Relaxed surfaces of Y3Ni3Ga8 (Cm)

Miller indices refer to the conventional cell with roughly a = 15.3 Å, b = 4.1 Å, c = 9.4 Å, beta = 127.0°. A slab's termination, or an adsorbate's site, needn't be the most stable one. Unless it was free, the lattice is the bulk crystal's, which may come from another functional.

A (51-2) slab (40 Ga, 15 Ni and 15 Y atoms), relaxed in PBEsol with the first 18 atoms held:
70
Lattice="8.0373 0 0 -3.5585 11.9608 0 0 0 26.3311" pbc="T T F"
Ni -0.958 5.641 11.332
Ni 3.031 9.698 11.321
Ni 6.095 2.317 12.55
Ga -1.257 10.158 12.557
Ga 1.847 0.755 12.92
Ga 3.791 2.774 12.947
Y 5.314 7.626 12.976
Ga 5.839 4.64 13.125
Ga 3.041 5.603 13.092
Ga 0.251 6.503 13.136
Y 1.412 11.55 13.071
Ga 2.33 8.438 13.213
Ga 4.243 10.464 13.246
Y 0.71 3.546 13.277
Ni 7.629 0.838 13.771
Ni 0.081 8.743 13.782
Ga 3.34 1.299 15.007
Ni -0.903 5.418 14.999
Ga 4.666 4.032 7.56
Ga 4.244 6.534 7.92
Ga -1.964 8.514 7.901
Y 3.313 1.449 8.139
Ni 0.382 8.057 8.083
Ga 6.308 0.323 8.18
Ga 2.142 4.238 8.159
Ga 0.035 10.391 8.191
Ga -2.547 11.293 8.151
Ga 0.355 2.277 8.33
Y -0.73 5.425 8.31
Y 3.007 9.288 8.458
Ni 6.072 2.59 8.722
Ni 2.011 6.522 8.835
Ni 1.503 11.183 10.025
Ga 5.698 7.081 10.134
Ga -2.737 9.615 10.435
Ga -0.802 11.673 10.515
Ga 4.878 1.573 10.617
Ga -0.822 3.387 10.643
Y 4.291 4.524 10.559
Ga 2.044 2.493 10.658
Ga 1.303 5.284 10.728
Y 0.346 8.453 10.663
Ga 3.195 7.331 10.778
Y 7.705 0.445 10.906
Y -1.675 10.712 15.387
Y 5.996 2.657 15.456
Ga 4.805 5.801 15.471
Ga 4.078 8.721 15.515
Ga 2.866 3.851 15.551
Ga -1.193 7.762 15.566
Ga 1.236 9.638 15.588
Ga 3.392 11.506 15.648
Y 1.784 6.666 15.702
Ga 0.808 1.563 15.774
Ni 0.519 3.894 16.298
Ni 1.162 11.867 16.389
Ni 0.066 8.563 17.431
Y -0.908 5.843 17.842
Y 3.218 1.768 17.885
Ga 4.449 4.468 17.879
Ga 4.019 6.997 17.911
Ga -2.235 8.927 17.931
Ni 6.301 3.106 17.964
Ga 6.256 0.77 18.062
Y 2.788 9.701 18.053
Ga -2.817 11.75 18.144
Ga 1.936 4.665 18.17
Ga -0.189 10.768 18.171
Ni 1.648 7.031 18.268
Ga 0.434 2.455 18.363

A (100) slab (16 Ga, 6 Ni and 6 Y atoms), relaxed in PBEsol with the first 9 atoms held:
28
Lattice="4.0865 0 0 0 9.4301 0 0 0 25.6221" pbc="T T F"
Y 2.043 4.753 11.742
Ga 0 2.231 11.834
Ga 0 7.468 11.843
Ga 2.043 0.138 11.861
Ga 2.043 2.332 13.806
Ni 0 3.466 13.822
Ga 0 5.766 13.773
Ga 2.043 7.411 13.761
Y 0 0.179 14.211
Ga 2.043 1.122 7.535
Ga 0 2.624 7.59
Ga 0 7.061 7.667
Ni 2.043 8.177 7.846
Y 2.043 4.814 8.171
Y 0 0.092 9.569
Ni 0 3.581 9.854
Ga 2.043 2.295 9.95
Ni 0 5.995 9.954
Ga 2.043 7.297 10.023
Y 2.043 4.822 15.593
Ni 2.043 1.377 16.148
Ga 0 2.688 16.083
Ga 0 7.018 16.069
Ni 2.043 8.328 16.095
Y 0 0.143 17.7
Ga 0 4.884 17.942
Ga 2.043 6.85 18.034
Ga 2.043 2.857 18.107

A (001) slab (16 Ga, 6 Ni and 6 Y atoms), relaxed in PBEsol with the first 10 atoms held:
28
Lattice="4.0865 0 0 -2.0433 7.6648 0 0 0 29.7662" pbc="T T F"
Ga 0 6.046 12.245
Ga 2.043 4.535 13.516
Ni 2.043 2.159 13.643
Y 0 0.004 13.718
Ga 0 2.98 14.598
Ga 0 5.819 15.169
Ga 2.043 0.972 15.742
Y 2.043 4.058 16.581
Ga 2.043 7.073 16.855
Ga 0 1.974 17.046
Ga 0 0.557 8.021
Ga 0 3.085 8.144
Y 0 6.126 9.114
Ga 2.043 4.038 9.329
Ga 2.043 1.497 9.483
Ga 0 0.02 10.722
Ni 2.043 5.362 11.261
Y 0 2.955 11.496
Ni 2.043 0.735 11.75
Ga 0 5.697 18.101
Ni 0 3.41 18.832
Y 2.043 0.993 18.982
Ni 2.043 6.438 19.2
Ga 2.043 4.068 19.821
Ni 0 0.307 21.088
Ga 0 2.699 21.112
Y 0 5.912 21.129
Ga 2.043 1.171 21.94

A (20-1) slab (16 Ga, 6 Ni and 6 Y atoms), relaxed in PBEsol with the first 10 atoms held:
28
Lattice="4.0865 0 0 2.0433 7.7733 0 0 0 29.5041" pbc="T T F"
Ga 2.043 1.351 12.778
Ni 2.043 3.676 13.036
Y 4.087 6.038 13.096
Ga 4.087 2.963 13.917
Ga 4.087 0.078 14.44
Ga 2.043 4.958 15.064
Y 2.043 1.951 15.861
Ni 4.087 4.156 16.052
Ga 4.087 6.539 16.081
Ga 4.087 0.239 17.311
Ga 4.086 3.202 7.926
Ga 2.044 4.833 8.477
Y 4.087 0.23 8.591
Ni 2.043 2.39 8.755
Ga 4.087 6.028 9.779
Ni 2.043 0.606 10.459
Y 4.086 2.885 10.867
Ga 2.044 5.073 11.169
Ga 2.043 7.689 11.586
Ni 4.087 2.579 17.898
Y 2.044 4.759 18.183
Ga 4.087 6.999 18.598
Ga 2.044 1.829 18.891
Ga 4.087 3.339 20.225
Y 4.087 0.192 20.53
Ni 4.088 5.699 20.479
Ga 2.044 4.968 21.34
Ga 2.045 2.286 21.536
